Relaxed structures from a DFT study of these cases:
- the sublimation Zn2(C6H10NS2)4(s) → Zn2(C6H10NS2)4(g) (C6H10NS2 has SMILES S=C([S-])N1CCCCC1); molecular crystal, 1 formula unit per primitive cell
- the sublimation 1/2 Zn2(C6H10NS2)4(s) → ZnC12H20N2S4(g) (C6H10NS2 has SMILES S=C([S-])N1CCCCC1); molecular crystal, 1 formula unit per primitive cell
- solid Zn2(C6H10NS2)4 (C6H10NS2 has SMILES S=C([S-])N1CCCCC1); molecular crystal, 1 formula unit per primitive cell
- gaseous Zn2(C6H10NS2)4 (C6H10NS2 has SMILES S=C([S-])N1CCCCC1); 1 formula unit per primitive cell
- gaseous ZnC12H20N2S4, the monomer of Zn2(C6H10NS2)4 (C6H10NS2 has SMILES S=C([S-])N1CCCCC1); 1 formula unit per primitive cell

They can include metastable forms, forms that only their symmetry keeps from distorting, and reference structures, such as a clean host or a free molecule. Many lattices were held, and may come from another functional.

The crystal (Zn2(C6H10NS2)4), relaxed in rev-vdW-DF2 with the lattice free:
{"group": "P-1", "cell": {"a": 8.607, "b": 9.385, "c": 11.025, "alpha": 101.78, "beta": 98.25, "gamma": 112.14}, "sites": [["C", "2i", 0.0023, 0.1705, 0.8899], ["C", "2i", 0.0721, 0.9544, 0.2406], ["C", "2i", 0.1414, 0.8335, 0.0419], ["C", "2i", 0.1612, 0.3943, 0.6355], ["C", "2i", 0.2187, 0.934, 0.3201], ["C", "2i", 0.2866, 0.8149, 0.1259], ["C", "2i", 0.3211, 0.4007, 0.1729], ["C", "2i", 0.373, 0.547, 0.8452], ["C", "2i", 0.3987, 0.5283, 0.3019], ["C", "2i", 0.4227, 0.3477, 0.6942], ["C", "2i", 0.4458, 0.3255, 0.1421], ["C", "2i", 0.4815, 0.9551, 0.7061], ["H", "2i", 0.0286, 0.0556, 0.7058], ["H", "2i", 0.0662, 0.2912, 0.8768], ["H", "2i", 0.0918, 0.7373, 0.951], ["H", "2i", 0.1022, 0.1494, 0.9484], ["H", "2i", 0.1214, 0.0767, 0.2285], ["H", "2i", 0.1691, 0.8165, 0.3403], ["H", "2i", 0.1958, 0.3077, 0.1733], ["H", "2i", 0.1972, 0.9484, 0.0183], ["H", "2i", 0.236, 0.6959, 0.1442], ["H", "2i", 0.2781, 0.0272, 0.4118], ["H", "2i", 0.281, 0.6009, 0.8576], ["H", "2i", 0.2936, 0.4562, 0.0977], ["H", "2i", 0.3149, 0.5905, 0.3208], ["H", "2i", 0.3652, 0.2563, 0.6016], ["H", "2i", 0.3766, 0.4812, 0.9175], ["H", "2i", 0.3943, 0.8266, 0.0801], ["H", "2i", 0.3995, 0.2434, 0.0442], ["H", "2i", 0.4097, 0.4722, 0.3798], ["H", "2i", 0.4299, 0.2855, 0.7687], ["H", "2i", 0.4563, 0.2545, 0.2086], ["N", "2i", 0.3076, 0.4273, 0.7194], ["N", "2i", 0.353, 0.9376, 0.2501], ["S", "2i", 0.0271, 0.4894, 0.6721], ["S", "2i", 0.0971, 0.248, 0.4924], ["S", "2i", 0.3256, 0.9561, 0.7886], ["S", "2i", 0.4164, 0.8043, 0.5639], ["Zn", "2i", 0.1427, 0.7226, 0.6053]]}

A free molecule (24 C, 40 H, 4 N, 8 S and 2 Zn atoms), relaxed in rev-vdW-DF2:
78
pbc="F F F"
H -4.074 2.692 -5.373
H -4.027 1.56 -3.993
H -2.795 4.755 -5.264
H -1.834 5.106 -3.799
H 4.074 -2.692 5.373
H 4.027 -1.56 3.993
H 2.795 -4.755 5.264
H 1.834 -5.106 3.799
H -4.384 1.951 2.793
H -4.149 0.388 1.968
H -1.564 3.518 0.983
H -2.816 3.823 2.225
H 4.384 -1.951 -2.793
H 4.149 -0.388 -1.968
H 1.564 -3.518 -0.983
H 2.816 -3.823 -2.225
H -6.216 2.824 -4.101
H -5.322 3.155 -2.601
H -3.905 5.448 -2.48
H -3.94 6.506 -3.907
H 5.322 -3.155 2.601
H 6.216 -2.824 4.101
H 3.905 -5.448 2.48
H 3.94 -6.506 3.907
H -6.123 1.621 1.04
H -4.861 1.381 -0.194
H -3.272 3.376 -0.779
H -3.459 4.909 0.098
H 6.123 -1.621 -1.04
H 4.861 -1.381 0.194
H 3.272 -3.376 0.779
H 3.459 -4.909 -0.098
H -6.158 5.309 -3.536
H -5.431 4.941 -5.108
H 6.158 -5.309 3.536
H 5.431 -4.941 5.108
H -5.349 3.96 1.422
H -5.693 3.739 -0.302
H 5.349 -3.96 -1.422
H 5.693 -3.739 0.302
S -0.609 3.541 -2.338
S -2.199 1.051 -2.448
S 0.609 -3.541 2.338
S 2.198 -1.051 2.448
S -0.119 1.534 1.049
S 1.971 0.646 -1.878
S -1.971 -0.646 1.878
S 0.119 -1.534 -1.049
C -1.974 2.695 -2.949
C 1.974 -2.695 2.949
C -1.729 1.004 1.455
C 1.729 -1.004 -1.455
N -2.859 3.284 -3.782
N 2.859 -3.284 3.782
N -2.755 1.873 1.483
N 2.755 -1.873 -1.483
C -4.071 2.62 -4.269
C -2.785 4.698 -4.159
C 4.071 -2.62 4.269
C 2.785 -4.698 4.159
C -4.126 1.474 1.828
C -2.605 3.319 1.26
C 4.126 -1.474 -1.828
C 2.605 -3.319 -1.26
C -5.312 3.308 -3.695
C -3.986 5.454 -3.582
C 5.312 -3.308 3.695
C 3.986 -5.454 3.582
C -5.105 1.919 0.74
C -3.572 3.815 0.186
C 5.105 -1.919 -0.74
C 3.572 -3.815 -0.186
C -5.304 4.806 -4.017
C 5.304 -4.806 4.017
C -5.015 3.429 0.51
C 5.015 -3.429 -0.51
Zn -0.176 1.35 -1.301
Zn 0.176 -1.35 1.301

A free molecule (24 C, 40 H, 4 N, 8 S and 2 Zn atoms), relaxed in rev-vdW-DF2:
78
pbc="F F F"
H -3.872 2.695 -5.489
H -3.882 1.549 -4.12
H -2.66 4.801 -5.266
H -1.813 5.153 -3.732
H 3.872 -2.695 5.489
H 3.882 -1.549 4.12
H 2.66 -4.801 5.266
H 1.813 -5.153 3.732
H -4.584 1.738 2.602
H -4.26 0.209 1.743
H -1.724 3.44 0.979
H -3.042 3.674 2.166
H 4.584 -1.738 -2.602
H 4.26 -0.209 -1.743
H 1.724 -3.44 -0.979
H 3.042 -3.674 -2.166
H -6.094 2.75 -4.361
H -5.313 3.088 -2.801
H -3.98 5.413 -2.555
H -3.948 6.493 -3.965
H 5.313 -3.088 2.801
H 6.094 -2.75 4.361
H 3.98 -5.413 2.555
H 3.948 -6.493 3.965
H -6.221 1.412 0.752
H -4.891 1.248 -0.422
H -3.34 3.304 -0.868
H -3.615 4.803 0.043
H 6.221 -1.412 -0.752
H 4.891 -1.248 0.422
H 3.34 -3.304 0.868
H 3.615 -4.803 -0.043
H -6.15 5.229 -3.768
H -5.304 4.903 -5.289
H 6.15 -5.229 3.768
H 5.304 -4.903 5.289
H -5.538 3.76 1.244
H -5.791 3.584 -0.501
H 5.538 -3.76 -1.244
H 5.791 -3.584 0.501
S -0.601 3.585 -2.271
S -2.102 1.051 -2.522
S 0.601 -3.585 2.271
S 2.102 -1.051 2.522
S -0.223 1.5 1.083
S 2.048 0.756 -1.749
S -2.048 -0.756 1.749
S 0.223 -1.5 -1.083
C -1.911 2.715 -2.964
C 1.911 -2.715 2.964
C -1.835 0.911 1.384
C 1.835 -0.911 -1.384
N -2.78 3.302 -3.816
N 2.78 -3.302 3.816
N -2.889 1.748 1.375
N 2.889 -1.748 -1.375
C -3.938 2.611 -4.387
C -2.725 4.724 -4.164
C 3.938 -2.611 4.387
C 2.725 -4.724 4.164
C -4.263 1.3 1.637
C -2.771 3.204 1.2
C 4.263 -1.3 -1.637
C 2.771 -3.204 -1.2
C -5.234 3.256 -3.89
C -3.984 5.435 -3.66
C 5.234 -3.256 3.89
C 3.984 -5.435 3.66
C -5.199 1.749 0.514
C -3.7 3.705 0.094
C 5.199 -1.749 -0.514
C 3.7 -3.705 -0.094
C -5.25 4.757 -4.194
C 5.25 -4.757 4.194
C -5.145 3.267 0.334
C 5.145 -3.267 -0.334
Zn -0.148 1.38 -1.27
Zn 0.148 -1.38 1.27

A free molecule (12 C, 20 H, 2 N, 4 S and 1 Zn atoms), relaxed in rev-vdW-DF2:
39
pbc="F F F"
H -2.624 4.669 2.491
H -2.812 3.879 0.9
H -1.172 1.715 4.075
H -1.67 3.41 4.337
H 3.61 -1.543 -4.413
H 3.853 -0.578 -2.93
H 1.762 -3.117 -4.518
H 0.677 -3.285 -3.109
H -5.025 4.111 2.099
H -4.598 2.411 1.805
H -3.544 1.021 3.844
H -3.324 1.865 5.391
H 5.553 -2.439 -3.127
H 4.534 -2.613 -1.681
H 2.494 -4.351 -1.796
H 2.258 -5.247 -3.312
H -4.246 3.96 4.445
H -5.404 2.653 4.152
H 4.719 -4.825 -2.817
H 4.198 -4.112 -4.352
S -0.234 0.656 2.067
S -1.4 2.186 -0.183
S -0.061 -1.588 -1.493
S 2.193 0.328 -1.362
C -1.267 1.93 1.522
C 1.521 -1.125 -2.017
N -1.945 2.697 2.395
N 2.206 -1.87 -2.904
Zn 0.125 0.396 -0.244
C -2.903 3.728 1.982
C -1.942 2.459 3.842
C 3.584 -1.571 -3.308
C 1.722 -3.157 -3.413
C -4.321 3.311 2.382
C -3.331 2.005 4.298
C 4.528 -2.657 -2.785
C 2.61 -4.291 -2.893
C -4.401 3.02 3.884
C 4.078 -4.044 -3.254

A free molecule (12 C, 20 H, 2 N, 4 S and 1 Zn atoms), relaxed in rev-vdW-DF2:
39
pbc="F F F"
H 4.813 -3.102 1.575
H 4.288 -1.427 1.906
H 1.47 -4.257 0.682
H 3.179 -4.743 0.866
H -1.797 4.702 -3.15
H -1.026 3.158 -3.61
H -2.909 4.886 -1.007
H -2.944 3.475 0.088
H 4.755 -2.699 4.04
H 3.061 -2.178 3.929
H 1.247 -3.998 3.141
H 1.83 -5.635 2.771
H -3.195 3.527 -4.855
H -3.25 2.077 -3.83
H -4.483 2.28 -1.45
H -5.185 3.854 -1.019
H 4.161 -4.987 3.301
H 3.131 -4.555 4.676
H -5.355 3.375 -3.514
H -4.431 4.843 -3.16
S 0.496 -2.101 0.012
S 2.493 -0.094 0.879
S -1.301 1.674 0.408
S 0.059 1.449 -2.213
C 2.008 -1.75 0.775
C -1.14 2.211 -1.228
N 2.781 -2.734 1.271
N -1.924 3.189 -1.718
Zn 0.45 0.239 -0.235
C 4.014 -2.481 2.023
C 2.363 -4.139 1.306
C -1.903 3.601 -3.125
C -3.027 3.787 -0.96
C 3.812 -2.86 3.493
C 2.109 -4.569 2.754
C -3.207 3.181 -3.809
C -4.366 3.371 -1.575
C 3.345 -4.313 3.623
C -4.421 3.741 -3.061
